Relaxed structures from a DFT study of these cases:
- the reaction Co* + 2 Cl* → Co vacancy + CoCl2(g) at a top Co atom (originally bonded to 5 Cl) on CoCl2(10-14)
- the reaction Co(acac)* + Cl* → Co vacancy + CoCl(acac)(g) at a top Co atom (originally bonded to 5 Cl) on CoCl2(10-14)
- the reaction Co* + Cl* + Hacac(g) → Co(acac)* + HCl(g) at a top Co atom (originally bonded to 5 Cl) on CoCl2(10-14)
- the reaction Co* + 2 Cl* + Hacac(g) → Co vacancy + CoCl(acac)(g) + HCl(g) at a top Co atom (originally bonded to 5 Cl) on CoCl2(10-14)
- the etch reaction CoCl2(s) + Hacac(g) → CoCl(acac)(g) + HCl(g) of bulk CoCl2 (R-3m)
- a top Co atom (originally bonded to 5 Cl) carrying 1 acac (the surface has 1 Cl fewer) on CoCl2(10-14)

They can include metastable forms and reference structures, such as a clean host or a free molecule. Learned potentials proposed many of the starting structures, and made any amorphous part.

A slab (C5Cl47Co24H7O2, net moment 72 μB), relaxed in r2SCAN+rVV10 with the first 18 atoms held:
85
Lattice="12.6963 0 0 4.9352 11.6979 0 0 0 27.5" pbc="T T F"
Cl 12.586 0.162 6.004
Cl 2.826 2.115 6
Cl 5.766 4.064 6.002
Cl 8.706 6.013 6.003
Cl 11.646 7.96 6.004
Cl 14.584 9.909 6.005
Cl 7.898 0.851 6.411
Cl 10.836 2.801 6.411
Cl 13.774 4.753 6.413
Cl 4.016 6.702 6.414
Cl 6.955 8.65 6.414
Cl 9.894 10.598 6.411
Co 10.335 0.365 6.519
Co 13.272 2.317 6.518
Co 3.514 4.268 6.518
Co 6.454 6.216 6.52
Co 9.395 8.165 6.52
Co 12.332 10.114 6.519
Co 7.797 1.005 8.82
Co 10.737 2.95 8.82
Cl 8.349 3.359 8.849
Cl 3.374 4.475 8.85
Co 13.671 4.905 8.823
Co 3.909 6.865 8.823
Co 6.848 8.815 8.839
Co 9.78 10.765 8.829
Cl 10.201 0.569 8.858
Cl 5.414 1.411 8.878
Cl 13.135 2.515 8.857
Cl 11.29 5.305 8.867
Cl 6.314 6.431 8.853
Cl 14.225 7.265 8.889
Cl 9.254 8.385 8.854
Cl 4.47 9.216 8.917
Cl 12.194 10.327 8.856
Cl 7.39 11.161 8.92
Cl 7.745 1.12 11.27
Co 5.358 1.509 11.326
Cl 2.957 1.939 11.299
Cl 10.659 3.052 11.258
Co 8.282 3.487 11.272
Cl 5.882 3.904 11.271
Cl 13.606 4.986 11.263
Co 11.23 5.392 11.31
Cl 8.832 5.863 11.259
Cl 3.848 6.915 11.259
Co 14.173 7.338 11.335
Cl 11.774 7.774 11.294
Cl 6.809 8.887 11.292
Cl 9.742 10.857 11.271
Co 4.418 9.266 11.373
Cl 14.714 9.737 11.386
Co 7.342 11.252 11.38
Cl 4.921 11.618 11.535
Co 2.67 2.108 13.612
Co 5.658 4.081 13.599
Co 8.629 6.061 13.589
Co 11.618 7.907 13.627
Cl 5.296 1.688 13.733
Cl 8.19 3.67 13.68
Cl 11.107 5.529 13.729
Cl 14.066 7.414 13.75
Co 14.631 9.85 13.735
Cl 4.306 9.211 13.777
Cl 7.377 11.411 13.784
Co 17.556 11.604 13.998
Cl 13.133 2.29 14.073
Cl 6.373 6.218 14.142
Cl 9.362 8.175 14.144
Cl 3.416 4.233 14.171
Cl 12.343 10.038 14.154
O 15.473 11.572 14.426
H 8.254 1.017 14.482
C 10.101 0.557 15.463
C 8.658 0.934 15.488
O 5.142 11.498 15.949
H 8.083 0.17 16.016
H 8.524 1.876 16.017
C 10.893 0.895 16.541
C 12.207 0.427 16.785
H 10.421 1.475 17.322
H 0.754 1.592 18.029
C 12.834 0.693 18.121
H 5.733 11.566 18.385
H 12.098 0.862 18.904

A slab (C5Cl47Co24H7O2, net moment 72 μB), relaxed in r2SCAN+rVV10 with the first 18 atoms held:
85
Lattice="12.6963 0 0 4.9352 11.6979 0 0 0 27.5" pbc="T T F"
Cl 12.586 0.162 6.004
Cl 2.826 2.115 6
Cl 5.766 4.064 6.002
Cl 8.706 6.013 6.003
Cl 11.646 7.96 6.004
Cl 14.584 9.909 6.005
Cl 7.898 0.851 6.411
Cl 10.836 2.801 6.411
Cl 13.774 4.753 6.413
Cl 4.016 6.702 6.414
Cl 6.955 8.65 6.414
Cl 9.894 10.598 6.411
Co 10.335 0.365 6.519
Co 13.272 2.317 6.518
Co 3.514 4.268 6.518
Co 6.454 6.216 6.52
Co 9.395 8.165 6.52
Co 12.332 10.114 6.519
Co 7.797 1.005 8.82
Co 10.737 2.95 8.82
Cl 8.349 3.359 8.85
Cl 3.374 4.475 8.85
Co 13.671 4.905 8.822
Co 3.909 6.865 8.823
Co 6.848 8.815 8.839
Co 9.78 10.765 8.829
Cl 10.2 0.569 8.858
Cl 5.414 1.411 8.879
Cl 13.135 2.516 8.857
Cl 11.291 5.305 8.868
Cl 6.314 6.431 8.853
Cl 14.226 7.265 8.888
Cl 9.254 8.384 8.854
Cl 4.47 9.215 8.917
Cl 12.194 10.327 8.856
Cl 7.389 11.16 8.92
Cl 7.744 1.12 11.271
Co 5.357 1.51 11.327
Cl 2.958 1.939 11.298
Cl 10.659 3.052 11.258
Co 8.282 3.488 11.273
Cl 5.883 3.904 11.271
Cl 13.606 4.987 11.263
Co 11.23 5.393 11.31
Cl 8.833 5.864 11.259
Cl 3.847 6.915 11.259
Co 14.173 7.339 11.335
Cl 11.776 7.776 11.293
Cl 6.809 8.887 11.292
Cl 9.741 10.857 11.272
Co 4.418 9.265 11.373
Cl 14.715 9.737 11.386
Co 7.341 11.252 11.379
Cl 4.922 11.617 11.535
Co 2.669 2.112 13.612
Co 5.658 4.082 13.599
Co 8.627 6.062 13.588
Co 11.617 7.907 13.627
Cl 5.295 1.69 13.734
Cl 8.191 3.672 13.68
Cl 11.108 5.531 13.728
Co 14.633 9.847 13.736
Cl 14.066 7.415 13.75
Cl 4.307 9.208 13.777
Cl 7.374 11.412 13.783
Co 17.56 11.605 13.997
Cl 13.134 2.295 14.071
Cl 6.372 6.219 14.141
Cl 9.361 8.177 14.142
Cl 3.416 4.237 14.169
Cl 12.342 10.037 14.153
O 15.478 11.57 14.423
H 8.257 1.013 14.475
C 10.104 0.557 15.458
C 8.661 0.933 15.481
O 5.147 11.504 15.949
H 8.086 0.168 16.01
H 8.524 1.876 16.008
C 10.895 0.901 16.534
C 12.21 0.437 16.782
H 10.422 1.484 17.313
H 13.382 1.661 18.037
C 12.835 0.715 18.115
H 5.793 11.632 18.355
H 12.097 0.817 18.908

A slab (C5Cl47Co24H7O2, net moment 72 μB), relaxed in r2SCAN+rVV10 with the first 18 atoms held:
85
Lattice="12.6963 0 0 4.9352 11.6979 0 0 0 27.5" pbc="T T F"
Cl 12.586 0.162 6.004
Cl 2.826 2.115 6
Cl 5.766 4.064 6.002
Cl 8.706 6.013 6.003
Cl 11.646 7.96 6.004
Cl 14.584 9.909 6.005
Cl 7.898 0.851 6.411
Cl 10.836 2.801 6.411
Cl 13.774 4.753 6.413
Cl 4.016 6.702 6.414
Cl 6.955 8.65 6.414
Cl 9.894 10.598 6.411
Co 10.335 0.365 6.519
Co 13.272 2.317 6.518
Co 3.514 4.268 6.518
Co 6.454 6.216 6.52
Co 9.395 8.165 6.52
Co 12.332 10.114 6.519
Co 7.797 1 8.818
Cl 13.133 2.525 8.85
Co 10.734 2.954 8.822
Co 13.667 4.916 8.822
Co 3.911 6.863 8.841
Co 6.842 8.815 8.83
Co 9.795 10.75 8.821
Cl 10.196 0.565 8.857
Cl 5.41 1.407 8.85
Cl 8.352 3.355 8.867
Cl 3.376 4.481 8.852
Cl 11.287 5.314 8.889
Cl 6.316 6.435 8.855
Cl 14.23 7.266 8.918
Cl 9.257 8.376 8.857
Cl 4.45 9.212 8.922
Cl 12.199 10.316 8.858
Cl 7.411 11.158 8.879
Cl 7.721 1.102 11.258
Co 5.344 1.535 11.274
Cl 2.944 1.953 11.271
Cl 10.666 3.036 11.263
Co 8.29 3.443 11.309
Cl 5.893 3.912 11.262
Cl 13.605 4.966 11.26
Co 11.236 5.387 11.336
Cl 8.836 5.824 11.296
Cl 3.872 6.941 11.294
Cl 6.802 8.907 11.273
Cl 9.741 10.867 11.271
Co 7.353 11.257 11.325
Cl 4.952 11.684 11.3
Co 14.175 7.318 11.372
Cl 11.776 7.786 11.388
Co 4.402 9.305 11.376
Cl 14.682 9.67 11.538
Co 12.444 0.157 13.618
Co 2.729 2.137 13.599
Co 5.704 4.112 13.593
Co 8.691 5.962 13.63
Cl 5.252 1.718 13.68
Cl 8.17 3.578 13.728
Co 11.703 7.9 13.736
Cl 7.292 11.436 13.731
Cl 11.129 5.462 13.752
Cl 14.07 7.259 13.778
Cl 4.447 9.451 13.779
Co 14.631 9.649 14.002
Cl 10.213 0.335 14.081
Cl 3.448 4.273 14.146
Cl 6.436 6.228 14.149
Cl 13.184 2.289 14.17
Cl 9.415 8.093 14.156
O 12.548 9.622 14.428
H 10.266 10.764 14.487
C 12.113 10.304 15.466
C 10.671 10.684 15.492
O 14.915 9.541 15.951
H 10.095 9.924 16.024
H 10.54 11.629 16.017
C 12.906 10.638 16.545
C 14.22 10.169 16.788
H 12.436 11.22 17.326
H 15.411 11.374 18.045
C 14.847 10.439 18.123
H 15.553 9.646 18.364
H 14.11 10.553 18.915

A slab (C5Cl47Co24H7O2, net moment 72 μB), relaxed in r2SCAN+rVV10 with the first 18 atoms held:
85
Lattice="12.6963 0 0 4.9352 11.6979 0 0 0 27.5" pbc="T T F"
Cl 12.586 0.162 6.004
Cl 2.826 2.115 6
Cl 5.766 4.064 6.002
Cl 8.706 6.013 6.003
Cl 11.646 7.96 6.004
Cl 14.584 9.909 6.005
Cl 7.898 0.851 6.411
Cl 10.836 2.801 6.411
Cl 13.774 4.753 6.413
Cl 4.016 6.702 6.414
Cl 6.955 8.65 6.414
Cl 9.894 10.598 6.411
Co 10.335 0.365 6.519
Co 13.272 2.317 6.518
Co 3.514 4.268 6.518
Co 6.454 6.216 6.52
Co 9.395 8.165 6.52
Co 12.332 10.114 6.519
Co 7.796 1.002 8.818
Cl 5.409 1.408 8.848
Cl 13.132 2.527 8.85
Co 10.732 2.955 8.822
Co 13.666 4.917 8.821
Co 3.91 6.864 8.84
Co 6.839 8.817 8.829
Co 9.794 10.752 8.821
Cl 10.195 0.566 8.857
Cl 8.352 3.355 8.865
Cl 3.375 4.482 8.852
Cl 11.286 5.316 8.888
Cl 6.314 6.436 8.855
Cl 14.229 7.266 8.915
Cl 9.255 8.377 8.857
Cl 4.448 9.212 8.919
Cl 12.198 10.317 8.858
Cl 7.409 11.159 8.878
Cl 7.722 1.102 11.256
Co 5.344 1.535 11.274
Cl 2.942 1.954 11.27
Cl 10.666 3.037 11.261
Co 8.29 3.444 11.308
Cl 5.893 3.911 11.26
Cl 13.605 4.967 11.258
Co 11.234 5.391 11.334
Cl 8.836 5.825 11.294
Cl 3.869 6.939 11.291
Cl 6.799 8.91 11.272
Cl 9.74 10.868 11.27
Co 7.351 11.26 11.325
Cl 4.95 11.688 11.299
Co 14.176 7.317 11.372
Cl 11.778 7.79 11.387
Co 4.4 9.305 11.377
Cl 14.679 9.669 11.535
Co 12.431 0.158 13.616
Co 2.718 2.132 13.598
Co 5.692 4.109 13.59
Co 8.68 5.961 13.627
Cl 5.249 1.719 13.68
Cl 8.17 3.579 13.728
Co 11.691 7.9 13.734
Cl 7.289 11.44 13.733
Cl 11.127 5.467 13.754
Cl 14.069 7.262 13.778
Cl 4.44 9.459 13.781
Co 14.621 9.65 14
Cl 10.199 0.338 14.077
Cl 3.436 4.267 14.145
Cl 6.423 6.225 14.142
Cl 9.399 8.096 14.144
Cl 13.172 2.288 14.167
O 12.54 9.619 14.428
H 10.258 10.765 14.484
C 12.104 10.302 15.466
C 10.661 10.681 15.49
O 14.909 9.547 15.951
H 10.085 9.917 16.017
H 10.528 11.623 16.019
C 12.896 10.638 16.544
C 14.211 10.171 16.788
H 12.425 11.218 17.326
C 14.834 10.442 18.124
H 15.331 11.415 18.072
H 15.59 9.689 18.338
H 14.096 10.485 18.924

A molecule (C5ClCoH7O2, net moment 3 μB), relaxed in r2SCAN+rVV10:
16
C5ClCoH7O2
Co 2.484 0.535 -0.044
Cl 4.536 0.969 -0.138
O 0.952 1.618 -0.179
C -0.258 1.201 -0.153
C -1.3 2.266 -0.299
C -0.632 -0.137 0.001
C 0.265 -1.198 0.16
C -0.241 -2.597 0.336
O 1.539 -1.076 0.173
H -2.31 1.865 -0.263
H -1.148 2.79 -1.244
H -1.171 3.002 0.496
H -1.688 -0.367 0.006
H -1.327 -2.648 0.331
H 0.139 -2.998 1.277
H 0.159 -3.226 -0.461
